Relaxed structures from a DFT study of C on Si's site next to P on Si's site in Si3N4 (P63/m)

They can include metastable forms, forms that only their symmetry keeps from distorting, and reference structures, such as a clean host or a free molecule. Many lattices were held, and may come from another functional. Learned potentials proposed many of the starting structures, and made any amorphous part.

A supercell with the defect (1 C, 48 N, 1 P and 34 Si atoms, charge -3), relaxed in r2SCAN:
84
Lattice="3.8027 -6.5865 -5.8122 3.8027 6.5865 -5.8122 7.6055 0 5.8122" pbc="T T T"
N 6.278 -1.912 -9.417
N 6.597 2.15 -9.446
Si 5.432 -1.53 -7.969
Si 10.016 -1.204 -7.987
Si 7.377 2.698 -7.989
Si 7.853 -2.656 -6.58
N 6.229 -1.959 -6.505
N 10.08 -0.186 -6.525
Si 5.168 1.171 -6.515
Si 9.818 1.51 -6.547
N 6.602 2.134 -6.545
N 5.044 4.269 -5.317
N 5.164 -4.641 -5.089
Si 3.596 -3.915 -5.079
N 3.805 -2.199 -5.07
N 11.383 -2.236 -5.068
Si 5.391 -1.495 -5.067
Si 9.999 -1.178 -5.108
N 5.208 0.235 -5.056
N 12.784 0.223 -5.063
N 8.981 1.966 -5.099
Si 7.387 2.693 -5.094
N 7.658 4.392 -5.083
Si 6.225 5.387 -5.14
N 8.593 -2.172 -5.047
Si 12.937 -1.488 -5.009
C 2.919 3.294 -4.116
N 2.416 -0.173 -3.666
N 6.215 6.345 -3.658
Si 5.996 -5.12 -3.64
N 7.584 -4.414 -3.608
N 10.343 -4.394 -3.618
Si 7.796 -2.69 -3.631
N 6.224 -1.959 -3.615
N 10.005 -0.224 -3.644
Si 12.776 1.171 -3.608
Si 5.155 1.254 -3.613
Si 9.812 1.508 -3.646
N 6.624 2.165 -3.645
N 11.395 2.189 -3.63
N 10.065 4.615 -3.626
N 3.758 2.216 -3.494
N 5.166 -4.633 -2.185
Si 11.186 -3.926 -2.172
N 3.821 -2.185 -2.17
N 8.623 -2.192 -2.194
N 11.423 -2.217 -2.173
Si 5.382 -1.488 -2.173
Si 2.371 -1.169 -2.218
Si 10.041 -1.195 -2.205
N 5.201 0.237 -2.187
N 12.782 0.211 -2.161
N 8.95 1.931 -2.2
Si 7.366 2.709 -2.187
N 7.684 4.4 -2.16
Si 9.285 5.034 -2.139
N 4.946 4.385 -2.036
N 10.031 -0.273 -0.762
N 2.445 -0.195 -0.752
N 6.531 2.191 -0.755
Si 8.972 -5.43 -0.712
N 7.601 -4.381 -0.743
N 10.37 -4.405 -0.71
Si 7.817 -2.665 -0.739
N 6.245 -1.939 -0.73
Si 5.138 1.174 -0.73
Si 9.707 1.406 -0.745
Si 2.208 1.501 -0.745
N 3.772 2.209 -0.672
N 11.313 2.154 -0.61
N 10.046 4.582 -0.602
P 11.298 3.663 0.121
N 8.744 1.652 0.634
N 8.622 -2.194 0.684
Si 5.422 -1.513 0.745
Si 10.011 -1.162 0.747
N 5.229 0.214 0.733
Si 7.34 2.622 0.703
Si 9.761 1.6 2.117
Si 7.867 -2.663 2.209
Si 5.169 1.138 2.199
N 8.71 -2.207 3.512
N 8.925 1.922 3.643
N 5.262 0.186 3.664

A supercell with the defect (1 C, 48 N, 1 P and 34 Si atoms, charge -3), relaxed in HSE06:
84
Lattice="3.8027 -6.5865 -5.8122 3.8027 6.5865 -5.8122 7.6055 0 5.8122" pbc="T T T"
N 6.274 -1.927 -9.418
N 6.597 2.149 -9.447
Si 5.43 -1.535 -7.969
Si 10.022 -1.202 -7.986
Si 7.375 2.701 -7.99
Si 7.856 -2.656 -6.575
N 6.23 -1.959 -6.505
N 10.08 -0.183 -6.525
Si 5.167 1.171 -6.514
Si 9.817 1.512 -6.546
N 6.601 2.134 -6.546
N 5.044 4.275 -5.324
N 5.164 -4.639 -5.089
Si 3.595 -3.914 -5.08
N 3.804 -2.199 -5.071
N 11.38 -2.238 -5.068
Si 5.391 -1.495 -5.067
Si 9.999 -1.177 -5.108
N 5.207 0.236 -5.055
N 12.786 0.218 -5.061
N 8.979 1.967 -5.097
Si 7.383 2.695 -5.095
N 7.658 4.393 -5.084
Si 6.227 5.39 -5.142
N 8.594 -2.173 -5.044
Si 12.936 -1.495 -5.009
C 2.922 3.298 -4.112
N 2.415 -0.172 -3.668
N 6.215 6.347 -3.658
Si 5.995 -5.119 -3.639
N 7.583 -4.414 -3.605
N 10.343 -4.396 -3.618
Si 7.796 -2.691 -3.629
N 6.225 -1.958 -3.616
N 10.004 -0.223 -3.644
Si 12.776 1.169 -3.608
Si 5.15 1.256 -3.613
Si 9.811 1.51 -3.646
N 6.621 2.166 -3.645
N 11.395 2.187 -3.632
N 10.067 4.614 -3.626
N 3.754 2.22 -3.496
N 5.164 -4.631 -2.184
Si 11.185 -3.926 -2.173
N 3.822 -2.184 -2.171
N 8.623 -2.192 -2.193
N 11.421 -2.217 -2.173
Si 5.382 -1.487 -2.173
Si 2.374 -1.168 -2.221
Si 10.041 -1.193 -2.206
N 5.2 0.238 -2.187
N 12.784 0.208 -2.16
N 8.95 1.934 -2.2
Si 7.364 2.71 -2.187
N 7.687 4.401 -2.16
Si 9.288 5.032 -2.138
N 4.955 4.384 -2.026
N 10.028 -0.271 -0.763
N 2.446 -0.192 -0.755
N 6.533 2.187 -0.755
Si 8.97 -5.432 -0.711
N 7.601 -4.381 -0.742
N 10.37 -4.407 -0.711
Si 7.817 -2.666 -0.739
N 6.245 -1.94 -0.731
Si 5.136 1.173 -0.729
Si 9.708 1.41 -0.744
Si 2.209 1.504 -0.746
N 3.772 2.21 -0.669
N 11.313 2.155 -0.606
N 10.047 4.578 -0.601
P 11.298 3.663 0.124
N 8.746 1.656 0.634
N 8.622 -2.194 0.684
Si 5.422 -1.514 0.745
Si 10.011 -1.16 0.746
N 5.227 0.213 0.735
Si 7.339 2.62 0.703
Si 9.762 1.601 2.114
Si 7.871 -2.665 2.207
Si 5.167 1.136 2.2
N 8.718 -2.21 3.507
N 8.927 1.928 3.642
N 5.261 0.185 3.665

A supercell with the defect (1 C, 48 N, 1 P and 34 Si atoms, charge -3), relaxed in PBEsol:
84
Lattice="3.8027 -6.5865 -5.8122 3.8027 6.5865 -5.8122 7.6055 0 5.8122" pbc="T T T"
N 10.021 -0.229 -9.469
N 6.317 -1.912 -9.417
N 6.582 2.146 -9.449
Si 5.444 -1.543 -7.973
Si 10.025 -1.196 -7.989
Si 7.357 2.701 -7.99
Si 7.872 -2.66 -6.584
N 6.244 -1.964 -6.505
N 10.082 -0.176 -6.531
Si 5.156 1.157 -6.517
Si 9.807 1.524 -6.548
N 6.593 2.117 -6.548
N 5.085 4.232 -5.308
N 5.153 -4.631 -5.09
Si 3.579 -3.91 -5.08
N 3.807 -2.198 -5.069
N 8.609 -2.172 -5.052
N 11.39 -2.24 -5.066
Si 5.398 -1.504 -5.067
Si 10.013 -1.169 -5.111
N 5.193 0.227 -5.054
N 12.779 0.21 -5.065
N 8.967 1.978 -5.101
Si 7.362 2.7 -5.097
N 7.665 4.395 -5.078
Si 6.237 5.394 -5.134
Si 12.951 -1.503 -5.007
C 2.928 3.308 -4.118
N 2.412 -0.168 -3.655
Si 5.988 -5.106 -3.64
N 7.581 -4.412 -3.606
N 10.327 -4.392 -3.618
Si 7.812 -2.692 -3.631
N 6.235 -1.965 -3.615
N 10.011 -0.212 -3.647
Si 12.764 1.159 -3.611
Si 5.135 1.253 -3.615
Si 9.801 1.522 -3.648
N 6.614 2.154 -3.645
N 11.391 2.189 -3.632
N 10.081 4.61 -3.626
N 3.744 2.236 -3.487
N 5.153 -4.621 -2.188
Si 11.17 -3.923 -2.173
N 3.817 -2.184 -2.166
N 8.641 -2.191 -2.194
N 11.432 -2.217 -2.176
Si 5.385 -1.497 -2.174
Si 2.37 -1.167 -2.208
Si 10.056 -1.184 -2.208
N 5.186 0.229 -2.191
N 12.776 0.196 -2.165
N 8.937 1.944 -2.2
Si 7.344 2.716 -2.186
N 7.688 4.405 -2.158
N 4.964 4.361 -2.06
Si 9.296 5.025 -2.14
N 10.041 -0.264 -0.761
N 6.518 2.186 -0.753
Si 8.959 -5.44 -0.714
N 7.597 -4.379 -0.744
N 10.354 -4.404 -0.711
Si 7.833 -2.666 -0.738
N 6.258 -1.941 -0.733
N 2.442 -0.187 -0.746
Si 5.126 1.162 -0.731
Si 9.701 1.417 -0.746
Si 2.199 1.513 -0.744
N 3.768 2.21 -0.666
N 11.311 2.151 -0.616
N 10.065 4.585 -0.608
P 11.315 3.663 0.111
N 8.73 1.64 0.638
N 8.637 -2.196 0.692
Si 5.434 -1.524 0.745
N 5.226 0.204 0.732
Si 7.327 2.621 0.705
Si 10.02 -1.151 0.75
Si 9.748 1.603 2.116
Si 7.884 -2.669 2.216
Si 5.157 1.128 2.198
N 8.711 -2.228 3.548
N 8.914 1.927 3.642
N 5.26 0.177 3.662

A supercell with the defect (1 C, 48 N, 1 P and 34 Si atoms, charge -3), relaxed in RPBE:
84
Lattice="3.8027 -6.5865 -5.8122 3.8027 6.5865 -5.8122 7.6055 0 5.8122" pbc="T T T"
N 10.015 -0.232 -9.468
N 6.327 -1.896 -9.418
N 6.585 2.144 -9.447
Si 5.447 -1.538 -7.974
Si 10.017 -1.2 -7.989
Si 7.361 2.698 -7.99
Si 7.871 -2.657 -6.586
N 6.246 -1.96 -6.507
N 10.08 -0.179 -6.531
Si 5.159 1.158 -6.517
Si 9.807 1.52 -6.547
N 6.597 2.115 -6.547
N 5.08 4.234 -5.292
N 5.152 -4.638 -5.089
Si 3.581 -3.913 -5.079
N 3.809 -2.199 -5.07
N 8.607 -2.168 -5.052
N 11.396 -2.24 -5.067
Si 5.4 -1.503 -5.068
Si 10.014 -1.171 -5.11
N 5.2 0.227 -5.055
N 12.782 0.214 -5.065
N 8.967 1.972 -5.099
Si 7.365 2.698 -5.096
N 7.666 4.395 -5.078
Si 6.234 5.393 -5.132
Si 12.956 -1.498 -5.008
C 2.917 3.304 -4.12
N 2.413 -0.171 -3.654
Si 5.987 -5.11 -3.639
N 7.581 -4.412 -3.607
N 10.328 -4.39 -3.618
Si 7.812 -2.69 -3.632
N 6.236 -1.961 -3.616
N 10.01 -0.214 -3.646
Si 12.765 1.162 -3.61
Si 5.14 1.25 -3.616
Si 9.801 1.519 -3.647
N 6.616 2.152 -3.644
N 11.39 2.19 -3.63
N 3.746 2.228 -3.486
N 5.153 -4.627 -2.187
Si 11.173 -3.925 -2.173
N 3.817 -2.185 -2.166
N 8.638 -2.187 -2.194
N 11.436 -2.219 -2.178
Si 5.386 -1.495 -2.174
Si 2.365 -1.17 -2.207
Si 10.057 -1.186 -2.208
N 5.193 0.23 -2.19
N 12.781 0.199 -2.165
N 8.936 1.936 -2.199
Si 7.347 2.715 -2.187
N 7.686 4.405 -2.159
N 4.95 4.367 -2.07
Si 9.294 5.03 -2.141
N 10.042 -0.268 -0.76
N 6.519 2.19 -0.754
Si 8.962 -5.437 -0.714
N 7.596 -4.379 -0.743
N 10.356 -4.404 -0.71
Si 7.832 -2.665 -0.737
N 6.259 -1.937 -0.733
N 2.439 -0.191 -0.745
Si 5.127 1.164 -0.731
Si 9.7 1.412 -0.745
Si 2.198 1.508 -0.743
N 3.767 2.21 -0.667
N 11.31 2.15 -0.624
N 10.069 4.597 -0.612
P 11.314 3.665 0.109
N 8.724 1.626 0.638
N 8.634 -2.192 0.694
Si 5.435 -1.52 0.744
N 5.231 0.206 0.732
Si 7.33 2.62 0.705
Si 10.021 -1.153 0.752
Si 9.747 1.601 2.117
Si 7.882 -2.665 2.219
N 6.278 -1.971 2.187
Si 5.16 1.13 2.198
N 8.7 -2.222 3.557
N 8.909 1.914 3.644
N 5.265 0.181 3.661
